Relaxed structures: P63/mmc MoSe2(0001) on P-3m1 CaMg2Sb2(0001)

13 cells of MoSe2(0001) on 7 of CaMg2Sb2(0001), with [2-750] along [5-4-10]; the film is strained by +3.1% and +3.1% in the plane and −1.5% along its normal. The learned potential PET-MAD placed the film on the substrate, for up to three pairs of terminations. DFT then relaxed up to 6 Å on each side of the interface, with the rest of the substrate held and the rest of the film rigid, and the same atoms of each slab alone.

The interface (21 Ca, 42 Mg, 52 Mo, 42 Sb and 104 Se atoms), relaxed in r2SCAN+rVV10:
261
Lattice="-2.3259 12.0857 0 -9.3036 -8.0572 0 0 0 60.48" pbc="T T F"
Mg -9.306 -2.681 7.397
Mg -4.655 -2.681 7.397
Mg -6.981 1.347 7.397
Mg -2.329 1.347 7.397
Mg -9.306 5.376 7.397
Mg -4.655 5.376 7.397
Mg -2.329 9.404 7.397
Sb -9.305 -5.368 7.991
Sb -6.979 -1.34 7.991
Sb -2.327 -1.34 7.991
Sb -9.305 2.689 7.991
Sb -4.653 2.689 7.991
Sb -6.979 6.717 7.991
Sb -2.327 6.717 7.991
Ca -9.3 -8.055 9.948
Ca -6.974 -4.027 9.948
Ca -9.3 0.002 9.948
Ca -4.648 0.002 9.948
Ca -6.974 4.031 9.948
Ca -2.322 4.031 9.948
Ca -4.648 8.059 9.948
Sb -9.304 -2.686 11.774
Sb -4.652 -2.686 11.774
Sb -6.978 1.343 11.774
Sb -2.326 1.343 11.774
Sb -9.304 5.371 11.774
Sb -4.652 5.371 11.774
Sb -2.326 9.4 11.774
Mg -9.304 -5.371 12.701
Mg -6.978 -1.343 12.701
Mg -2.326 -1.343 12.701
Mg -9.304 2.686 12.701
Mg -4.652 2.686 12.701
Mg -6.978 6.714 12.701
Mg -2.326 6.714 12.701
Mg -9.304 -2.686 14.68
Mg -4.652 -2.686 14.68
Mg -6.978 1.343 14.68
Mg -2.326 1.343 14.68
Mg -9.304 5.371 14.68
Mg -4.652 5.371 14.68
Mg -2.326 9.4 14.68
Sb -9.304 -5.371 15.607
Sb -6.978 -1.343 15.607
Sb -2.326 -1.343 15.607
Sb -9.304 2.686 15.607
Sb -4.652 2.686 15.607
Sb -6.978 6.714 15.607
Sb -2.326 6.714 15.607
Ca -6.978 -4.029 17.46
Ca -9.304 0 17.46
Ca -4.652 0 17.46
Ca 0 0 17.46
Ca -6.978 4.029 17.46
Ca -2.326 4.029 17.46
Ca -4.652 8.057 17.46
Sb -9.304 -2.686 19.312
Sb -4.652 -2.686 19.312
Sb -6.978 1.343 19.312
Sb -2.326 1.343 19.312
Sb -9.304 5.371 19.312
Sb -4.652 5.371 19.312
Sb -2.326 9.4 19.312
Mg -9.304 -5.371 20.24
Mg -6.978 -1.343 20.24
Mg -2.326 -1.343 20.24
Mg -9.304 2.686 20.24
Mg -4.652 2.686 20.24
Mg -6.978 6.714 20.24
Mg -2.326 6.714 20.24
Mg -9.304 -2.686 22.218
Mg -4.652 -2.686 22.218
Mg -6.978 1.343 22.218
Mg -2.326 1.343 22.218
Mg -9.304 5.371 22.218
Mg -4.652 5.371 22.218
Mg -2.326 9.4 22.218
Sb -9.305 -5.372 23.123
Sb -6.977 -1.337 23.131
Sb -2.33 -1.344 23.14
Sb -9.3 2.684 23.133
Sb -4.657 2.685 23.131
Sb -6.973 6.71 23.136
Sb -2.326 6.72 23.136
Ca -6.97 -4.026 24.973
Ca -9.287 0.018 25.01
Ca -4.674 0.015 25.013
Ca -6.975 4.012 25.018
Ca -2.341 4.037 24.978
Ca -4.652 8.054 25.014
Ca -2.324 12.08 24.983
Sb -9.289 -2.693 26.773
Sb -2.327 1.373 26.806
Sb -9.322 5.367 26.804
Sb -4.657 -2.682 26.863
Sb -4.66 5.376 26.89
Sb -2.316 9.398 26.884
Sb -6.975 1.347 26.969
Mg -9.302 -5.356 27.614
Mg -2.322 -1.292 27.617
Mg -6.999 -1.385 27.689
Mg -9.324 2.721 27.712
Mg -4.612 2.703 27.716
Mg -7.034 6.706 27.659
Mg -2.277 6.675 27.652
Se -9.301 -5.175 30.381
Se -7.3 -2.345 30.401
Se -1.971 0.035 30.435
Se -5.341 0.4 30.436
Se -8.789 0.726 30.432
Se -3.425 3.209 30.404
Se -6.791 3.53 30.429
Se -10.198 3.779 30.413
Se -1.482 6.04 30.414
Se -8.165 6.635 30.413
Se -3.885 -2.685 30.494
Se -4.834 6.351 30.483
Se -2.891 9.077 30.503
Mo -7.668 -6.307 31.995
Mo -9.13 -3.184 31.985
Mo -7.152 -0.394 32.044
Mo -1.797 2.046 32.003
Mo -5.193 2.372 32.047
Mo -5.703 -3.494 32.057
Mo -3.752 -0.728 32.101
Mo -10.564 -0.091 32.088
Mo -8.576 2.683 32.051
Mo -3.239 5.17 32.056
Mo -6.604 5.481 32.078
Mo -2.676 11.037 32.087
Mo -4.648 8.269 32.158
Se -9.295 -5.16 33.593
Se -7.357 -2.372 33.638
Se -3.384 3.186 33.649
Se -3.959 -2.675 33.739
Se -1.952 0.128 33.684
Se -5.378 0.425 33.688
Se -8.754 0.731 33.685
Se -6.793 3.507 33.681
Se -10.175 3.849 33.66
Se -1.419 5.969 33.656
Se -4.824 6.275 33.73
Se -8.245 6.618 33.657
Se -2.838 9.102 33.747
Se -7.69 -6.299 36.887
Se -5.722 -3.51 36.887
Se -9.122 -3.2 36.887
Se -3.754 -0.721 36.887
Se -7.154 -0.411 36.887
Se -10.553 -0.101 36.887
Se -1.786 2.068 36.887
Se -5.185 2.378 36.887
Se -8.585 2.688 36.887
Se -3.217 5.167 36.887
Se -6.617 5.477 36.887
Se -4.649 8.266 36.887
Se -2.681 11.055 36.887
Mo -9.3 -5.162 38.514
Mo -3.933 -2.683 38.514
Mo -7.332 -2.373 38.514
Mo -1.965 0.106 38.514
Mo -5.364 0.416 38.514
Mo -8.763 0.725 38.514
Mo -3.396 3.205 38.514
Mo -6.795 3.515 38.514
Mo -10.195 3.825 38.514
Mo -1.428 5.994 38.514
Mo -4.827 6.304 38.514
Mo -8.227 6.613 38.514
Mo -2.859 9.093 38.514
Se -7.691 -6.299 40.142
Se -5.723 -3.51 40.142
Se -9.122 -3.2 40.142
Se -3.755 -0.721 40.142
Se -7.154 -0.411 40.142
Se -10.554 -0.101 40.142
Se -1.787 2.068 40.142
Se -5.186 2.378 40.142
Se -8.585 2.688 40.142
Se -3.218 5.167 40.142
Se -6.617 5.477 40.142
Se -4.649 8.266 40.142
Se -2.681 11.055 40.142
Se -9.301 -5.161 43.349
Se -3.934 -2.682 43.349
Se -7.333 -2.372 43.349
Se -1.966 0.107 43.349
Se -5.365 0.417 43.349
Se -8.765 0.727 43.349
Se -3.397 3.206 43.349
Se -6.797 3.516 43.349
Se -10.196 3.825 43.349
Se -1.429 5.995 43.349
Se -4.828 6.305 43.349
Se -8.228 6.614 43.349
Se -2.86 9.094 43.349
Mo -7.692 -6.298 44.977
Mo -5.723 -3.509 44.977
Mo -9.123 -3.199 44.977
Mo -3.755 -0.72 44.977
Mo -7.155 -0.41 44.977
Mo -10.554 -0.1 44.977
Mo -1.787 2.069 44.977
Mo -5.187 2.379 44.977
Mo -8.586 2.689 44.977
Mo -3.219 5.168 44.977
Mo -6.618 5.478 44.977
Mo -4.65 8.267 44.977
Mo -2.682 11.056 44.977
Se -9.302 -5.162 46.605
Se -3.935 -2.683 46.605
Se -7.334 -2.373 46.605
Se -1.967 0.106 46.605
Se -5.366 0.416 46.605
Se -8.766 0.726 46.605
Se -3.398 3.205 46.605
Se -6.798 3.515 46.605
Se -10.197 3.825 46.605
Se -1.43 5.994 46.605
Se -4.83 6.304 46.605
Se -8.229 6.614 46.605
Se -2.861 9.093 46.605
Se -7.69 -6.299 49.832
Se -5.722 -3.51 49.832
Se -9.121 -3.2 49.832
Se -3.754 -0.721 49.832
Se -7.153 -0.411 49.832
Se -10.553 -0.102 49.832
Se -1.786 2.068 49.832
Se -5.185 2.378 49.832
Se -8.585 2.687 49.832
Se -3.217 5.167 49.832
Se -6.617 5.477 49.832
Se -4.649 8.266 49.832
Se -2.68 11.055 49.832
Mo -9.299 -5.161 51.449
Mo -3.932 -2.682 51.449
Mo -7.331 -2.372 51.449
Mo -1.963 0.107 51.449
Mo -5.363 0.417 51.449
Mo -8.762 0.726 51.449
Mo -3.395 3.206 51.449
Mo -6.794 3.516 51.449
Mo -10.194 3.825 51.449
Mo -1.427 5.995 51.449
Mo -4.826 6.305 51.449
Mo -8.226 6.614 51.449
Mo -2.858 9.094 51.449
Se -7.688 -6.298 53.072
Se -5.72 -3.509 53.072
Se -9.119 -3.199 53.072
Se -3.752 -0.72 53.072
Se -7.151 -0.41 53.072
Se -10.55 -0.1 53.072
Se -1.784 2.069 53.072
Se -5.183 2.379 53.072
Se -8.582 2.689 53.072
Se -3.215 5.168 53.072
Se -6.614 5.478 53.072
Se -4.646 8.267 53.072
Se -2.678 11.056 53.072

The strained slab of P63/mmc MoSe2(0001) alone (52 Mo and 104 Se atoms), relaxed in r2SCAN+rVV10:
156
Lattice="-2.3259 12.0857 0 -9.3036 -8.0572 0 0 0 35.84" pbc="T T F"
Se -9.3 -5.157 6.597
Se -3.932 -2.678 6.597
Se -7.332 -2.368 6.597
Se -1.964 0.111 6.597
Se -5.364 0.421 6.597
Se -8.763 0.731 6.597
Se -3.396 3.21 6.597
Se -6.795 3.52 6.597
Se -10.194 3.83 6.597
Se -1.427 5.999 6.597
Se -4.827 6.309 6.597
Se -8.226 6.619 6.597
Se -2.859 9.098 6.597
Mo -7.689 -6.293 8.218
Mo -5.721 -3.504 8.218
Mo -9.121 -3.194 8.218
Mo -3.753 -0.715 8.218
Mo -7.153 -0.405 8.218
Mo -10.552 -0.095 8.218
Mo -1.785 2.074 8.219
Mo -5.185 2.384 8.218
Mo -8.584 2.694 8.218
Mo -3.217 5.173 8.218
Mo -6.616 5.483 8.218
Mo -4.648 8.272 8.218
Mo -2.68 11.061 8.218
Se -9.3 -5.157 9.842
Se -3.932 -2.678 9.842
Se -7.332 -2.368 9.842
Se -1.964 0.111 9.842
Se -5.364 0.421 9.842
Se -8.763 0.731 9.842
Se -3.396 3.21 9.842
Se -6.795 3.52 9.842
Se -10.194 3.83 9.842
Se -1.427 5.999 9.842
Se -4.827 6.309 9.842
Se -8.226 6.619 9.842
Se -2.859 9.098 9.842
Se -7.69 -6.302 13.061
Se -5.722 -3.513 13.061
Se -9.122 -3.203 13.061
Se -3.754 -0.724 13.061
Se -7.154 -0.414 13.061
Se -10.553 -0.104 13.061
Se -1.786 2.065 13.061
Se -5.186 2.375 13.061
Se -8.585 2.685 13.061
Se -3.218 5.164 13.061
Se -6.617 5.474 13.061
Se -4.649 8.263 13.061
Se -2.681 11.052 13.061
Mo -9.3 -5.165 14.689
Mo -3.933 -2.686 14.689
Mo -7.332 -2.376 14.689
Mo -1.965 0.103 14.689
Mo -5.364 0.413 14.689
Mo -8.764 0.723 14.689
Mo -3.396 3.202 14.689
Mo -6.795 3.512 14.689
Mo -10.195 3.822 14.689
Mo -1.428 5.991 14.689
Mo -4.827 6.301 14.689
Mo -8.227 6.611 14.689
Mo -2.859 9.09 14.689
Se -7.691 -6.302 16.317
Se -5.723 -3.513 16.317
Se -9.122 -3.203 16.317
Se -3.755 -0.724 16.317
Se -7.154 -0.414 16.317
Se -10.554 -0.104 16.317
Se -1.787 2.065 16.317
Se -5.186 2.375 16.317
Se -8.586 2.685 16.317
Se -3.218 5.164 16.317
Se -6.618 5.474 16.317
Se -4.649 8.263 16.317
Se -2.681 11.052 16.317
Se -9.301 -5.164 19.524
Se -3.934 -2.685 19.524
Se -7.333 -2.375 19.524
Se -1.966 0.104 19.524
Se -5.365 0.414 19.524
Se -8.765 0.724 19.524
Se -3.397 3.203 19.524
Se -6.797 3.513 19.524
Se -10.196 3.823 19.524
Se -1.429 5.992 19.524
Se -4.829 6.302 19.524
Se -8.228 6.612 19.524
Se -2.861 9.091 19.524
Mo -7.692 -6.301 21.151
Mo -5.724 -3.512 21.151
Mo -9.123 -3.202 21.151
Mo -3.756 -0.723 21.151
Mo -7.155 -0.413 21.151
Mo -10.554 -0.103 21.151
Mo -1.788 2.066 21.151
Mo -5.187 2.376 21.151
Mo -8.586 2.686 21.151
Mo -3.219 5.165 21.151
Mo -6.618 5.475 21.151
Mo -4.65 8.264 21.151
Mo -2.682 11.053 21.151
Se -9.303 -5.164 22.779
Se -3.935 -2.685 22.779
Se -7.334 -2.375 22.779
Se -1.967 0.104 22.779
Se -5.366 0.414 22.779
Se -8.766 0.723 22.779
Se -3.398 3.203 22.779
Se -6.798 3.512 22.779
Se -10.197 3.822 22.779
Se -1.43 5.992 22.779
Se -4.83 6.301 22.779
Se -8.229 6.611 22.779
Se -2.862 9.091 22.779
Se -7.69 -6.302 26.007
Se -5.722 -3.513 26.007
Se -9.122 -3.203 26.007
Se -3.754 -0.724 26.007
Se -7.153 -0.414 26.007
Se -10.553 -0.104 26.007
Se -1.786 2.065 26.007
Se -5.186 2.375 26.007
Se -8.585 2.685 26.007
Se -3.217 5.164 26.007
Se -6.617 5.474 26.007
Se -4.649 8.263 26.007
Se -2.681 11.052 26.007
Mo -9.299 -5.164 27.624
Mo -3.932 -2.685 27.624
Mo -7.331 -2.375 27.624
Mo -1.964 0.104 27.624
Mo -5.363 0.414 27.624
Mo -8.762 0.724 27.624
Mo -3.395 3.203 27.624
Mo -6.794 3.513 27.624
Mo -10.194 3.823 27.624
Mo -1.427 5.992 27.624
Mo -4.826 6.302 27.624
Mo -8.226 6.612 27.624
Mo -2.858 9.091 27.624
Se -7.688 -6.3 29.247
Se -5.72 -3.511 29.247
Se -9.119 -3.201 29.247
Se -3.752 -0.722 29.247
Se -7.151 -0.413 29.247
Se -10.55 -0.103 29.247
Se -1.784 2.067 29.247
Se -5.183 2.376 29.247
Se -8.582 2.686 29.247
Se -3.215 5.165 29.247
Se -6.614 5.475 29.247
Se -4.646 8.264 29.247
Se -2.678 11.053 29.247
